Relaxed point defects in Be4ThO6 (I-42m)

Each is one defect in a periodic cell, named by the atoms that it adds and removes. Nearby atoms may have rearranged, and its site needn't be the most stable one. Unless it was free, the lattice is the bulk crystal's, which may come from another functional.

Th in place of one O atom (Be36O53Th10, charge -1, atomic moments summing to 1.7 μB), loosely relaxed in r2SCAN:
99
Lattice="-5.7506 -5.7506 -6.7839 -5.7506 5.7506 -6.7839 5.7506 -5.7506 -6.7839" pbc="T T T"
O -3.778 -3.778 -16.902
Be -2.851 -6.662 -16.008
Be -4.73 -4.729 -16.005
Be -6.662 -2.85 -16.007
Be -2.805 -2.806 -15.943
O -1.955 -7.675 -15.023
O -3.818 -5.759 -15.029
O -5.758 -3.816 -15.028
O -1.945 -3.844 -15
O -7.675 -1.953 -15.025
O -3.842 -1.946 -15.001
Th -3.901 -3.9 -13.509
Th -0.105 -3.623 -13.465
Th -3.642 -0.099 -13.468
O 0.212 -9.435 -12.082
O -0.064 -5.819 -12.069
O -2.036 -4.034 -12.062
O -4.036 -2.035 -12.063
O -5.821 -0.064 -12.069
O -9.434 0.212 -12.083
O -1.902 -7.892 -12.021
O -3.849 -5.869 -12.038
O -5.868 -3.85 -12.038
O -7.893 -1.902 -12.021
Be -1.301 -9.416 -11.784
Be -9.416 -1.301 -11.783
Be 1.112 -8.596 -11.106
Be -0.992 -6.721 -11.068
Be -2.893 -4.988 -11.095
Be 0.97 -4.958 -11.126
Be -4.989 -2.893 -11.096
Be -6.721 -0.992 -11.069
Be -4.959 0.97 -11.127
Be -8.595 1.112 -11.106
Be -1.284 -3.157 -11.009
Be -3.158 -1.283 -11.01
Th -0.536 -0.538 -11.036
O 0.01 -7.682 -10.167
O -3.891 -3.891 -10.232
O -0.051 -3.901 -10.203
O -2.115 -2.114 -10.18
O 1.897 -1.927 -10.205
O -3.902 -0.051 -10.203
O -7.683 0.01 -10.168
O -1.926 1.897 -10.205
O -1.921 -5.832 -10.126
O 1.875 -5.802 -10.12
O -5.833 -1.922 -10.127
O -5.802 1.874 -10.119
Be -4.763 -4.763 -9.329
Be 0.877 -2.95 -9.263
Be -2.95 0.877 -9.263
Be -2.935 -6.816 -9.211
Be 0.912 -6.785 -9.164
Be -0.894 -4.811 -9.227
Be 2.87 -4.798 -9.216
Be -3.009 -3.009 -9.189
Be -6.817 -2.934 -9.211
Be -4.813 -0.895 -9.227
Be -6.785 0.911 -9.165
Be -4.798 2.869 -9.216
O 3.801 -5.792 -8.374
O -3.786 -5.741 -8.354
O -5.742 -3.787 -8.357
Be -0.281 -0.281 -8.359
O -5.792 3.801 -8.375
O -1.915 -3.855 -8.263
O 1.882 -3.844 -8.276
O -3.855 -1.914 -8.261
O 0.041 -1.907 -8.3
O -1.907 0.041 -8.302
O -3.846 1.879 -8.274
O 0.001 -5.771 -8.237
O -5.771 0.002 -8.239
Th -5.687 -5.693 -7.048
Th -1.833 -5.687 -6.82
Th 1.87 -1.981 -6.77
Th -1.867 -1.88 -6.798
Th -5.691 -1.841 -6.816
Th -1.976 1.878 -6.773
O 3.978 -4.849 -5.877
O -4.85 3.978 -5.875
O -1.851 -3.783 -5.324
O -3.783 -1.85 -5.324
O -0.02 -1.937 -5.262
O -1.938 -0.02 -5.262
O 1.764 -3.852 -5.231
O -3.852 1.763 -5.233
Be -0.908 -2.928 -4.319
Be 0.86 -0.952 -4.323
Be -2.928 -0.909 -4.318
Be -0.952 0.859 -4.323
Be 2.689 -2.985 -4.215
Be -2.985 2.689 -4.216
O -1.944 -1.945 -3.433
O 1.867 -1.95 -3.381
O -0.024 -0.024 -3.363
O -1.95 1.867 -3.381
Be -1.055 -1.055 -2.497

Th in place of one O atom (Be36O53Th10, charge -3, atomic moments summing to 0.6 μB), relaxed in r2SCAN:
99
Lattice="-5.7506 -5.7506 -6.7839 -5.7506 5.7506 -6.7839 5.7506 -5.7506 -6.7839" pbc="T T T"
O -3.761 -3.775 -16.919
Be -2.838 -6.677 -16.024
Be -4.719 -4.728 -16.027
Be -6.672 -2.844 -16.029
Be -2.81 -2.811 -15.923
O -3.79 -5.763 -15.082
O -5.761 -3.793 -15.087
O -1.955 -7.681 -15.024
O -1.949 -3.846 -14.992
O -7.671 -1.96 -15.036
O -3.851 -1.959 -15.005
Th -3.951 -3.946 -13.506
Th -0.113 -3.609 -13.443
Th -3.578 -0.131 -13.425
O 0.228 -9.42 -12.076
O -0.061 -5.822 -12.065
O -2.053 -4.056 -12.065
O -4.051 -2.059 -12.057
O -5.823 -0.069 -12.064
O -9.375 0.225 -12.119
O -1.905 -7.872 -12.025
O -3.846 -5.875 -12.007
O -5.874 -3.85 -12.001
O -7.877 -1.912 -12.028
Be -1.296 -9.397 -11.793
Be -9.423 -1.286 -11.771
Be 1.127 -8.583 -11.105
Be -0.997 -6.714 -11.072
Be -2.899 -4.985 -11.083
Be 0.978 -4.96 -11.127
Be -4.977 -2.896 -11.081
Be -6.716 -1.005 -11.075
Be -4.964 0.966 -11.115
Be -8.568 1.122 -11.12
Be -1.298 -3.14 -11.032
Be -3.138 -1.234 -11.041
Th -0.631 -0.526 -10.993
O 0.011 -7.671 -10.177
O -3.901 -3.908 -10.212
O -0.05 -3.916 -10.221
O -2.153 -2.145 -10.185
O 1.929 -1.94 -10.223
O -7.668 0.008 -10.175
O -3.97 -0.039 -10.174
O -1.941 1.911 -10.233
O -1.925 -5.834 -10.121
O 1.876 -5.805 -10.112
O -5.841 -1.932 -10.114
O -5.811 1.878 -10.105
Be -4.774 -4.777 -9.312
Be 0.884 -2.946 -9.298
Be -2.979 0.877 -9.284
Be -2.932 -6.825 -9.206
Be 0.916 -6.782 -9.15
Be -0.895 -4.804 -9.231
Be 2.859 -4.795 -9.196
Be -3.016 -3.01 -9.187
Be -6.822 -2.942 -9.2
Be -4.83 -0.904 -9.216
Be -4.795 2.862 -9.202
Be -6.788 0.911 -9.149
O 3.814 -5.791 -8.369
O 0.03 -1.906 -8.395
O -1.918 0.032 -8.398
O -5.786 3.803 -8.362
O -3.787 -5.752 -8.347
O -0.007 -5.773 -8.25
O -1.912 -3.858 -8.263
O -5.742 -3.796 -8.346
O 1.87 -3.832 -8.292
O -3.845 1.879 -8.278
O -3.864 -1.918 -8.25
Be -0.257 -0.249 -8.244
O -5.79 -0.006 -8.222
Th -5.67 -5.692 -7
Th -1.809 -5.701 -6.83
Th 1.811 -1.944 -6.799
Th -5.696 -1.834 -6.818
Th -1.84 -1.839 -6.81
Th -1.93 1.808 -6.797
O 4.006 -4.772 -5.947
O -4.826 3.985 -5.879
O -1.829 -3.772 -5.322
O -3.78 -1.84 -5.318
O 1.753 -3.85 -5.224
O -0.021 -1.946 -5.228
O -1.944 -0.029 -5.224
O -3.841 1.753 -5.236
Be -0.911 -2.92 -4.308
Be 0.858 -0.958 -4.313
Be -2.921 -0.916 -4.307
Be -0.957 0.856 -4.308
Be 2.677 -2.975 -4.24
Be -2.962 2.684 -4.243
O 1.865 -1.952 -3.372
O -1.944 -1.946 -3.409
O -0.025 -0.031 -3.35
O -1.951 1.86 -3.37
Be -1.051 -1.053 -2.475

Th in place of one Be atom (Be35O54Th10, charge +2), relaxed in r2SCAN:
99
Lattice="-5.7506 -5.7506 -6.7839 -5.7506 5.7506 -6.7839 5.7506 -5.7506 -6.7839" pbc="T T T"
O -3.718 -3.721 -17.041
O -3.827 -7.609 -16.906
O -7.608 -3.829 -16.906
Be -2.758 -2.759 -15.996
Be -2.606 -6.761 -15.939
Be -6.757 -2.61 -15.939
Th -5.067 -5.071 -15.833
O -1.829 -7.809 -15.033
O -1.923 -3.799 -15.038
O -3.796 -1.925 -15.038
O -7.806 -1.831 -15.035
O -3.4 -5.918 -14.74
O -5.913 -3.404 -14.74
Th -3.714 -3.716 -13.363
O 0.003 -2.035 -12.213
O -2.032 0 -12.213
O -0.017 -9.592 -12.087
O -1.896 -7.672 -12.055
O -3.84 -5.751 -12.05
O 0.006 -5.741 -12.09
O -1.909 -3.879 -12.071
O -5.748 -3.842 -12.051
O -7.669 -1.899 -12.054
O -3.876 -1.91 -12.07
O -9.59 -0.019 -12.09
O -5.738 0.005 -12.09
Be 1.05 -1.181 -11.309
Be -1.179 1.048 -11.309
Be 1.026 -8.619 -11.162
Be -1.01 -2.888 -11.151
Be -2.885 -1.012 -11.15
Be -8.616 1.024 -11.164
Be -4.854 -6.64 -11.118
Be -1.001 -6.634 -11.117
Be -6.636 -4.856 -11.117
Be -2.843 -4.899 -11.063
Be 1.006 -4.836 -11.1
Be -4.896 -2.845 -11.062
Be -6.63 -1.002 -11.118
Be -4.833 1.004 -11.099
Be -2.809 -8.653 -11.045
Be -8.65 -2.81 -11.045
O -0.288 -0.29 -10.605
O 0.005 -7.662 -10.192
O -3.85 -3.853 -10.207
O 0.003 -3.808 -10.197
O -2.025 -2.028 -10.226
O -7.66 0.002 -10.192
O -3.805 0.001 -10.195
O -1.911 -5.746 -10.124
O 1.919 -5.748 -10.137
O -5.743 -1.913 -10.124
O -5.746 1.917 -10.136
Be -1.118 -1.12 -9.403
Be 0.928 -6.764 -9.247
Be -2.994 -6.717 -9.224
Be -4.745 -4.747 -9.236
Be -0.894 -4.731 -9.239
Be 2.938 -4.742 -9.244
Be -6.713 -2.996 -9.223
Be -2.963 -2.967 -9.221
Be 0.922 -2.896 -9.236
Be -4.728 -0.898 -9.238
Be -6.763 0.925 -9.247
Be -2.893 0.919 -9.234
Be -4.741 2.936 -9.244
O 0.037 -1.75 -8.367
O -1.747 0.034 -8.366
O -0.012 -5.767 -8.276
O -3.851 -5.708 -8.257
O 3.835 -5.735 -8.276
O -5.706 -3.854 -8.258
O -1.88 -3.796 -8.253
O 1.889 -3.811 -8.258
O -3.793 -1.884 -8.252
O -5.766 -0.015 -8.277
O -3.81 1.887 -8.256
O -5.735 3.833 -8.276
Th -1.92 -5.73 -6.805
Th 1.871 -5.734 -6.831
Th -5.727 -1.922 -6.801
Th -1.905 -1.907 -6.758
Th -5.732 1.868 -6.833
Th 1.994 -2.01 -6.673
Th -2.006 1.991 -6.671
O -1.884 -3.829 -5.339
O -3.826 -1.888 -5.339
O 0.008 -1.919 -5.328
O -1.916 0.006 -5.327
O 1.944 -3.843 -5.246
O -3.841 1.943 -5.248
Be -0.883 -2.921 -4.332
Be -2.918 -0.885 -4.332
O -1.887 -1.889 -3.448
O 1.911 -1.911 -3.427
O -0.002 -0.005 -3.355
O -1.909 1.909 -3.427
Be -0.998 -0.998 -2.476
Th -0.018 -0.021 -0.045
